Relaxed crystal structures

Nb9Ni4Ge (I4/mcm), relaxed in r2SCAN:
{"group": "I4/mcm", "cell": {"a": 13.134, "c": 5.042}, "sites": [["Nb", "4b", 0, 0.5, 0.25], ["Nb", "16k", 0.0698, 0.2934, 0], ["Nb", "16k", 0.085, 0.8353, 0], ["Ni", "8e", 0.25, 0.25, 0.25], ["Ni", "8h", 0.1306, 0.6306, 0], ["Ge", "4a", 0, 0, 0.25]]}

Hf9Ni4Ge (P63/mmc), relaxed in r2SCAN:
{"group": "P6_3/mmc", "cell": {"a": 8.456, "c": 8.204}, "sites": [["Hf", "12k", 0.1879, 0.3758, 0.052], ["Hf", "6h", 0.5379, 0.0758, 0.25], ["Ni", "2a", 0, 0, 0], ["Ni", "6h", 0.8945, 0.789, 0.25], ["Ge", "2c", "1/3", "2/3", 0.25]]}

Hf9Mo4Ge (P63/mmc), relaxed in r2SCAN:
{"group": "P6_3/mmc", "cell": {"a": 8.659, "c": 8.666}, "sites": [["Hf", "12k", 0.1967, 0.3934, 0.044], ["Hf", "6h", 0.5391, 0.0782, 0.25], ["Mo", "2a", 0, 0, 0], ["Mo", "6h", 0.8906, 0.7812, 0.25], ["Ge", "2c", "1/3", "2/3", 0.25]]}

Sc9Ir4Ge (P63/mmc), relaxed in r2SCAN:
{"group": "P6_3/mmc", "cell": {"a": 8.507, "c": 8.776}, "sites": [["Sc", "12k", 0.1868, 0.3736, 0.0598], ["Sc", "6h", 0.54, 0.08, 0.25], ["Ir", "2a", 0, 0, 0], ["Ir", "6h", 0.8858, 0.7716, 0.25], ["Ge", "2c", "1/3", "2/3", 0.25]]}

Mg9Pt4Ge (P63/mmc), relaxed in r2SCAN:
{"group": "P6_3/mmc", "cell": {"a": 8.474, "c": 8.19}, "sites": [["Mg", "12k", 0.1911, 0.3822, 0.0618], ["Mg", "6h", 0.5345, 0.069, 0.25], ["Ge", "2a", 0, 0, 0], ["Pt", "6h", 0.8775, 0.755, 0.25], ["Pt", "2c", "1/3", "2/3", 0.25]]}

Sc9Pt4Ge (P63/mmc), relaxed in r2SCAN:
{"group": "P6_3/mmc", "cell": {"a": 8.655, "c": 8.528}, "sites": [["Sc", "12k", 0.1976, 0.3952, 0.0543], ["Sc", "6h", 0.5424, 0.0848, 0.25], ["Ge", "2a", 0, 0, 0], ["Pt", "6h", 0.8817, 0.7634, 0.25], ["Pt", "2c", "1/3", "2/3", 0.25]]}

La4Sn9Ge (Amm2), relaxed in r2SCAN:
{"group": "Amm2", "cell": {"a": 4.688, "b": 4.565, "c": 36.687}, "sites": [["Sn", "2b", 0.5, 0, 0], ["Sn", "2a", 0, 0, 0.5], ["La", "2a", 0, 0, 0.067], ["La", "2a", 0, 0, 0.9329], ["Sn", "2b", 0.5, 0, 0.5742], ["Sn", "2b", 0.5, 0, 0.4262], ["Sn", "2b", 0.5, 0, 0.1372], ["Sn", "2b", 0.5, 0, 0.863], ["Sn", "2a", 0, 0, 0.6366], ["Sn", "2a", 0, 0, 0.3636], ["La", "2a", 0, 0, 0.2032], ["La", "2a", 0, 0, 0.7971], ["Ge", "2b", 0.5, 0, 0.7267], ["Sn", "2b", 0.5, 0, 0.2741]]}

La4Ga9Ge (Amm2), relaxed in r2SCAN:
{"group": "Amm2", "cell": {"a": 4.29, "b": 4.48, "c": 32.561}, "sites": [["Ga", "2a", 0, 0, 0.5], ["Ga", "2b", 0.5, 0, 0.0022], ["Ga", "2b", 0.5, 0, 0.5443], ["La", "2a", 0, 0, 0.0808], ["Ga", "2b", 0.5, 0, 0.6201], ["Ga", "2a", 0, 0, 0.6557], ["La", "2b", 0.5, 0, 0.1945], ["Ge", "2a", 0, 0, 0.7315], ["Ga", "2b", 0.5, 0, 0.7707], ["La", "2a", 0, 0, 0.3071], ["Ga", "2b", 0.5, 0, 0.8459], ["Ga", "2a", 0, 0, 0.882], ["La", "2b", 0.5, 0, 0.4213], ["Ga", "2a", 0, 0, 0.9579]]}

La4Ga9Ge (Amm2), relaxed in PBEsol:
{"group": "Amm2", "cell": {"a": 4.274, "b": 4.359, "c": 32.482}, "sites": [["Ga", "2a", 0, 0, 0.5], ["Ga", "2b", 0.5, 0, 0.0011], ["Ga", "2b", 0.5, 0, 0.5445], ["La", "2a", 0, 0, 0.0803], ["Ga", "2b", 0.5, 0, 0.6201], ["Ga", "2a", 0, 0, 0.6554], ["La", "2b", 0.5, 0, 0.1944], ["Ge", "2a", 0, 0, 0.7312], ["Ga", "2b", 0.5, 0, 0.7701], ["La", "2a", 0, 0, 0.3063], ["Ga", "2b", 0.5, 0, 0.8453], ["Ga", "2a", 0, 0, 0.881], ["La", "2b", 0.5, 0, 0.4208], ["Ga", "2a", 0, 0, 0.9566]]}

La4Ga9Ge (Amm2), relaxed in r2SCAN:
{"group": "Amm2", "cell": {"a": 4.419, "b": 4.34, "c": 32.582}, "sites": [["Ga", "2a", 0, 0, 0.5016], ["Ga", "2b", 0.5, 0, 0], ["Ga", "2b", 0.5, 0, 0.5441], ["La", "2a", 0, 0, 0.0806], ["Ga", "2b", 0.5, 0, 0.6197], ["Ga", "2b", 0.5, 0, 0.1556], ["La", "2a", 0, 0, 0.6945], ["Ge", "2b", 0.5, 0, 0.2313], ["Ga", "2a", 0, 0, 0.2702], ["La", "2b", 0.5, 0, 0.8063], ["Ga", "2a", 0, 0, 0.3455], ["Ga", "2a", 0, 0, 0.8817], ["La", "2b", 0.5, 0, 0.4207], ["Ga", "2a", 0, 0, 0.9574]]}
